Relaxed surfaces of LiZr4N5 (I4/m)

Miller indices refer to the conventional cell with roughly a = 7.2 Å, c = 4.5 Å. A slab's termination, or an adsorbate's site, needn't be the most stable one. Unless it was free, the lattice is the bulk crystal's, which may come from another functional.

A (001) slab (4 Li, 20 N and 16 Zr atoms), relaxed in r2SCAN:
40
Lattice="7.1901 0 0 0 7.1901 0 0 0 21.7763" pbc="T T F"
N 3.595 3.595 7.388
N 4.931 0.74 7.524
N 0.74 2.259 7.524
N 6.45 4.931 7.524
N 2.259 6.45 7.524
Li 0 0 7.586
Zr 2.823 1.438 7.598
Zr 5.752 2.823 7.598
Zr 1.438 4.367 7.598
Zr 4.367 5.752 7.598
N 2.868 1.416 9.685
N 5.774 2.868 9.685
Li 3.595 3.595 9.75
N 1.416 4.322 9.685
N 4.322 5.774 9.685
N 0 0 9.797
Zr 5.077 0.737 9.801
Zr 0.737 2.113 9.801
Zr 6.453 5.077 9.801
Zr 2.113 6.453 9.801
Li 0 0 12.026
Zr 2.858 1.482 11.976
Zr 5.708 2.858 11.976
N 3.595 3.595 11.98
Zr 1.482 4.332 11.976
Zr 4.332 5.708 11.976
N 5.011 0.727 12.091
N 0.727 2.179 12.091
N 6.463 5.011 12.091
N 2.179 6.463 12.091
Zr 5.033 0.772 14.178
Zr 0.772 2.157 14.178
Li 3.595 3.595 14.19
Zr 6.418 5.033 14.178
Zr 2.157 6.418 14.178
N 2.855 1.336 14.252
N 5.854 2.855 14.252
N 1.336 4.335 14.252
N 4.335 5.854 14.252
N 0 0 14.388

A (001) slab with F added as an adsorbate (1 F, 4 Li, 20 N and 16 Zr atoms), relaxed in r2SCAN with the first 20 atoms held:
41
Lattice="7.1901 0 0 0 7.1901 0 0 0 21.7763" pbc="T T F"
N 3.595 3.595 6.138
Li 0 0 6.336
N 4.931 0.74 6.274
Zr 2.823 1.438 6.348
N 0.74 2.259 6.274
Zr 5.752 2.823 6.348
Zr 1.438 4.367 6.348
N 6.45 4.931 6.274
Zr 4.367 5.752 6.348
N 2.259 6.45 6.274
N 2.868 1.416 8.435
N 5.774 2.868 8.435
N 1.416 4.322 8.435
N 4.322 5.774 8.435
N 0 0 8.547
Li 3.595 3.595 8.5
Zr 5.077 0.737 8.551
Zr 0.737 2.113 8.551
Zr 6.453 5.077 8.551
Zr 2.113 6.453 8.551
Zr 5.746 2.846 10.743
N 3.592 3.596 10.74
Zr 4.331 5.712 10.732
Li 0.031 0.047 10.815
N 5 0.735 10.837
Zr 2.835 1.499 10.764
N 0.75 2.212 10.811
Zr 1.465 4.317 10.753
N 6.452 5.002 10.835
N 2.182 6.459 10.843
Zr 5.057 0.773 12.934
Zr 6.415 5.049 12.933
Zr 2.15 6.426 12.94
N 2.862 1.328 12.961
N 5.87 2.853 12.975
Li 3.621 3.612 12.96
N 1.33 4.369 12.969
N 4.336 5.858 12.992
N 7.181 7.175 13.111
Zr 0.79 2.187 13.244
F 0.861 2.237 15.189
